Relaxed structures: Im-3m Nb(100) on P63mc GaN(10-10)

3 cells of Nb(100) on 2 of GaN(10-10), with [001] along [1-210]; the film is strained by +4.9% and −3.4% in the plane and −0.5% along its normal. The learned potential PET-MAD placed the film on the substrate, for up to three pairs of terminations. DFT then relaxed up to 6 Å on each side of the interface, with the rest of the substrate held and the rest of the film rigid, and the same atoms of each slab alone.

The interface (Ga28N28Nb21), relaxed in r2SCAN+rVV10:
77
Lattice="3.1824 0 0 0 10.3655 0 0 0 43.2" pbc="T T F"
N 0.001 3.224 7.143
N 0.001 8.407 7.143
Ga 3.181 5.015 7.406
Ga 3.181 10.198 7.406
Ga 1.593 2.605 7.947
Ga 1.593 7.788 7.947
N 1.591 0.658 8.021
N 1.591 5.841 8.021
N 1.592 3.223 9.867
Ga 1.59 5.163 9.921
N 1.592 8.406 9.867
Ga 1.59 10.346 9.921
N 3.181 0.646 10.785
Ga 0.001 2.606 10.775
N 3.181 5.829 10.785
Ga 0.001 7.788 10.775
Ga 0 0 12.624
N 0 3.23 12.624
Ga 0 5.183 12.624
N 0 8.413 12.624
N 1.591 0.639 13.542
Ga 1.591 2.591 13.542
N 1.591 5.822 13.542
Ga 1.591 7.774 13.542
Ga 1.591 0 15.38
N 1.591 3.23 15.38
Ga 1.591 5.183 15.38
N 1.591 8.413 15.38
N 0 0.639 16.298
Ga 0 2.591 16.298
N 0 5.822 16.298
Ga 0 7.774 16.298
Ga 0 0 18.136
N 0 3.23 18.136
Ga 0 5.183 18.136
N 0 8.413 18.136
N 1.591 0.639 19.055
Ga 1.591 2.591 19.055
N 1.591 5.822 19.055
Ga 1.591 7.774 19.055
Ga 1.586 0.003 20.895
N 1.604 3.221 20.898
Ga 1.585 5.17 20.862
N 1.576 8.422 20.894
N 3.174 5.854 21.735
N 3.178 0.624 21.815
Ga 0.016 2.569 21.838
Ga 3.165 7.799 21.821
Ga 3.164 5.17 23.501
N 0.071 3.264 23.638
Ga 3.161 0.001 23.66
N 3.134 8.402 23.686
N 1.571 5.716 24.529
N 1.588 0.775 24.551
Ga 1.7 2.837 24.737
Ga 1.536 7.665 24.665
Nb 0.392 1.029 26.3
Nb 0.18 5.097 26.284
Nb 3.09 8.671 26.652
Nb 1.7 3.127 27.759
Nb 1.661 6.629 27.991
Nb 1.678 10.12 28.247
Nb 0.091 4.838 29.592
Nb 0.115 1.511 29.675
Nb 0.033 8.22 29.723
Nb 1.664 3.107 31.307
Nb 1.664 6.563 31.307
Nb 1.664 10.018 31.307
Nb 0.073 1.381 32.956
Nb 0.073 4.836 32.956
Nb 0.073 8.291 32.956
Nb 1.662 3.106 34.611
Nb 1.662 6.561 34.611
Nb 1.662 10.016 34.611
Nb 0.069 1.373 36.074
Nb 0.069 4.829 36.074
Nb 0.069 8.284 36.074

The strained slab of Im-3m Nb(100) alone (Nb21), relaxed in r2SCAN+rVV10:
21
Lattice="3.1824 0 0 0 10.3655 0 0 0 23.04" pbc="T T F"
Nb 0.013 1.474 6.759
Nb 0.013 4.93 6.759
Nb 0.013 8.385 6.759
Nb 1.605 3.204 8.208
Nb 1.605 6.659 8.208
Nb 1.605 10.114 8.208
Nb 0.015 1.477 9.864
Nb 0.015 4.933 9.864
Nb 0.015 8.388 9.864
Nb 1.608 3.206 11.517
Nb 1.608 6.661 11.517
Nb 1.608 10.117 11.517
Nb 0.017 1.48 13.166
Nb 0.017 4.935 13.166
Nb 0.017 8.39 13.166
Nb 1.606 3.204 14.822
Nb 1.606 6.659 14.822
Nb 1.606 10.115 14.822
Nb 0.013 1.472 16.285
Nb 0.013 4.927 16.285
Nb 0.013 8.383 16.285
